Relaxed structures: In0.25Ga0.75As/In0.25Al0.125Ga0.625As on In0.125Al0.875As(001)

Each layer is strained to the substrate's lattice, and an alloy is one quasirandom cell.

Bulk In0.25Al0.125Ga0.625As, strained in its (001) plane (2 Al, 16 As, 10 Ga and 4 In atoms), relaxed in r2SCAN+rVV10:
32
Lattice="8.0865 0 0 0 8.0865 0 0 0 11.6088" pbc="T T T"
Ga 0.014 4.062 0.695
Al 4.023 4.063 0.687
In 0.024 8.071 0.705
In 4.019 8.071 0.7
As 2.007 4.04 2.149
As 6.072 4.133 2.06
As 6.065 7.988 2.269
As 2.022 0.005 2.361
Al 1.998 2.074 3.662
In 6.087 2.076 3.655
Ga 2.004 6.011 3.655
Ga 6.086 6.003 3.65
As 4.048 5.956 5.02
As 3.947 2.129 5.102
As 0.001 6.045 5.109
As 0.092 2.028 5.194
Ga 4.031 4.061 6.549
Ga 0.013 4.055 6.556
Ga 0.014 8.066 6.568
In 4.032 8.067 6.551
As 6.064 4.046 7.936
As 2.023 4.061 7.955
As 6.154 0.001 8.062
As 1.934 8.08 8.083
Ga 2.006 2.073 9.406
Ga 6.081 2.07 9.405
Ga 2.007 6.023 9.402
Ga 6.081 6.021 9.401
As 0.001 2.124 10.823
As 4.042 2.115 10.799
As 0.012 5.965 10.798
As 4.032 5.975 10.772

A superlattice of the two layers (4 Al, 48 As, 30 Ga and 14 In atoms), relaxed in r2SCAN:
96
Lattice="8.0865 0 0 0 8.0865 0 0 0 34.8155" pbc="T T T"
Ga 4.063 4.054 0.75
Ga 8.059 4.061 0.735
Ga 4.072 8.065 0.705
In 8.055 8.063 0.681
As 2.013 4.072 2.062
As 2.111 8.061 2.108
As 6.064 4.036 2.201
As 5.979 0.006 2.251
In 2.031 2.035 3.648
Ga 6.048 6.054 3.623
Ga 6.048 2.031 3.662
In 2.032 6.054 3.701
As 7.961 6.068 5.135
As 4.13 2.03 5.174
As 7.994 2.019 5.153
As 4.166 6.057 5.156
Ga 4.095 4.056 6.539
Ga 8.029 4.057 6.537
Ga 4.097 8.074 6.542
Ga 8.031 8.074 6.539
As 2.031 4.131 7.85
As 2.022 7.999 7.863
As 6.065 0.004 8.001
As 6.05 4.042 7.989
In 2.045 2.028 9.376
Ga 6.052 2.03 9.377
Ga 2.042 6.057 9.356
Ga 6.055 6.059 9.373
As 8.08 5.995 10.728
As 7.981 2.098 10.817
As 4.064 6.079 10.806
As 4.159 2.006 10.893
Ga 4.099 4.061 12.219
Ga 8.025 4.066 12.219
Ga 4.112 8.07 12.282
In 8.03 8.067 12.295
As 2.019 4.033 13.483
As 2.13 0.016 13.661
As 6.058 4.069 13.719
As 5.971 8.073 13.89
In 2.044 6.005 15.14
In 2.045 2.09 15.189
Ga 6.04 2.082 15.204
Ga 6.037 6.013 15.229
As 8.022 5.98 16.638
As 4.134 2.143 16.73
As 7.995 2.113 16.67
As 4.102 5.945 16.699
Ga 8.068 4.066 18.135
Al 4.052 4.062 18.217
In 4.044 8.071 18.179
In 8.075 8.072 18.167
As 1.985 4.037 19.591
As 6.091 4.137 19.569
As 2.012 0.005 19.793
As 6.065 7.985 19.766
Al 1.988 2.072 21.102
In 6.093 2.073 21.135
Ga 1.994 6.012 21.093
Ga 6.092 6.005 21.136
As 3.934 2.129 22.545
As 4.034 5.954 22.466
As 0.102 2.025 22.648
As 0.01 6.048 22.567
Ga 0.017 4.054 23.999
Ga 4.022 4.059 23.991
Ga 0.018 8.066 24.013
In 4.026 8.067 23.989
As 6.064 4.045 25.366
As 2.019 4.058 25.394
As 6.155 0 25.49
As 1.93 8.079 25.518
Ga 2.002 2.07 26.831
Ga 6.085 2.068 26.831
Ga 2.002 6.024 26.826
Ga 6.087 6.021 26.826
As 4.039 2.103 28.2
As 0.017 5.961 28.229
As 4.03 5.984 28.173
As 0.005 2.128 28.254
Ga 0.028 4.062 29.742
Al 4.021 4.062 29.659
In 0.035 8.072 29.735
In 4.011 8.071 29.716
As 6.035 4.133 31.039
As 2.062 4.039 31.163
As 6.06 7.986 31.267
As 2.029 0.004 31.394
In 6.041 2.084 32.627
Ga 6.043 5.991 32.623
Al 2.05 2.081 32.682
Ga 2.048 6.002 32.675
As 8.061 5.939 34
As 0.076 2.143 34.085
As 4.074 6.031 34.101
As 3.976 2.04 34.186
